Relaxed point defects in TeGe11Sc16 (P-4)

Each is one defect in a periodic cell, named by the atoms that it adds and removes. Nearby atoms may have rearranged, and its site needn't be the most stable one. Unless it was free, the lattice is the bulk crystal's, which may come from another functional.

Ge in place of one Te atom (Ge23Sc32Te), relaxed in r2SCAN:
56
Lattice="-8.2564 -8.2564 0 -8.2564 0 8.2564 16.5129 16.5129 -16.5129" pbc="T T T"
Sc 8.759 8.836 -15.987
Sc 13.893 15.016 -15.015
Sc 10.868 11.026 -13.851
Ge 8.27 10.314 -13.419
Ge 6.171 7.215 -12.382
Ge 10.318 13.437 -12.388
Sc 4.695 4.702 -11.811
Sc 11.808 15.939 -11.845
Sc 6.752 9.757 -10.879
Sc 9.753 10.875 -10.878
Ge 7.224 12.385 -10.321
Sc 9.753 13.894 -9.763
Ge 4.124 6.191 -9.285
Sc 3.581 8.854 -8.962
Sc 4.696 11.828 -8.811
Ge 2.062 3.076 -8.253
Ge 6.179 9.286 -8.25
Sc 0.556 0.567 -7.689
Sc -0.56 3.569 -7.693
Ge 0.013 6.199 -7.222
Sc 2.611 5.487 -6.79
Sc 5.69 6.718 -6.772
Te 3.096 8.256 -6.192
Ge 5.167 12.392 -6.184
Sc -2.566 1.539 -5.613
Ge 0.021 2.066 -5.151
Sc -0.565 4.688 -4.692
Sc 0.502 7.677 -4.654
Ge -2.078 -1.03 -4.135
Ge 2.069 5.164 -4.126
Sc -4.675 -0.597 -3.423
Ge -4.133 2.066 -3.1
Sc -1.5 1.501 -2.624
Sc 1.497 2.638 -2.638
Ge -1.032 4.128 -2.064
Ge 1.026 8.248 -2.057
Sc -6.759 -2.638 -1.491
Sc -1.504 -1.5 -1.505
Sc -1.5 6.756 -1.504
Ge -4.126 -2.06 -1.012
Sc -3.562 3.555 -0.574
Sc -4.705 0.574 -0.539
Ge -6.188 -5.164 -0.002
Ge -2.085 1.042 -0.002
Sc -0.565 3.569 0.564
Ge -8.235 -2.066 1.022
Sc -5.615 -2.604 1.49
Ge -5.16 0 2.064
Ge -3.09 4.121 2.056
Sc -10.877 -6.76 2.631
Sc -5.615 2.604 2.638
Sc -8.816 -3.569 3.564
Sc -7.7 -0.567 3.561
Sc -11.817 -3.571 4.683
Ge -12.382 -6.196 5.14
Ge -7.231 0.008 6.185

One Te vacancy (Ge22Sc32Te, net moment 0.3 μB), relaxed in r2SCAN:
55
Lattice="-8.2564 -8.2564 0 -8.2564 0 8.2564 16.5129 16.5129 -16.5129" pbc="T T T"
Sc 8.734 8.832 -15.997
Sc 13.89 14.981 -15
Sc 10.833 11.046 -13.951
Ge 8.261 10.318 -13.439
Ge 6.178 7.193 -12.378
Ge 10.334 13.376 -12.386
Sc 3.565 7.66 -11.816
Sc 6.768 9.771 -10.908
Sc 9.809 10.864 -10.928
Ge 7.241 12.393 -10.326
Sc 1.512 5.622 -9.766
Sc 6.764 6.765 -9.765
Ge 4.13 6.203 -9.268
Sc 3.559 8.863 -8.948
Sc 4.715 11.816 -8.802
Ge 2.094 3.069 -8.286
Ge 6.187 9.274 -8.301
Sc 0.552 0.568 -7.685
Sc -0.526 3.572 -7.709
Ge 0.012 6.2 -7.221
Sc 2.608 5.521 -6.775
Sc 5.686 6.71 -6.778
Te 3.114 8.285 -6.153
Ge 5.146 12.354 -6.149
Sc -2.512 1.511 -5.717
Ge 0.04 2.064 -5.172
Sc -0.585 4.673 -4.685
Sc 0.517 7.688 -4.643
Ge -2.093 -0.961 -4.139
Ge 2.058 5.177 -4.121
Sc -3.578 -3.545 -3.541
Sc -3.589 4.633 -3.503
Sc -4.648 -0.521 -3.358
Sc -1.572 1.52 -2.681
Sc 1.478 2.621 -2.664
Ge -1.1 4.106 -2.062
Ge 1.084 8.27 -2.056
Sc -1.519 -1.482 -1.51
Sc 1.492 5.609 -1.498
Ge -4.131 -2.077 -0.993
Sc -4.724 0.538 -0.456
Sc -3.54 3.59 -0.48
Ge -6.195 -5.157 -0.05
Ge -2.113 1.056 -0.038
Sc -8.812 -4.689 0.569
Ge -8.236 -2.066 1.02
Sc -5.618 -2.592 1.485
Ge -5.167 -0.005 2.112
Ge -3.082 4.128 2.106
Sc -2.628 1.476 2.621
Sc -5.601 2.625 2.632
Sc -8.83 -3.561 3.566
Sc -7.688 -0.572 3.563
Ge -12.383 -6.196 5.14
Ge -7.251 0.001 6.181
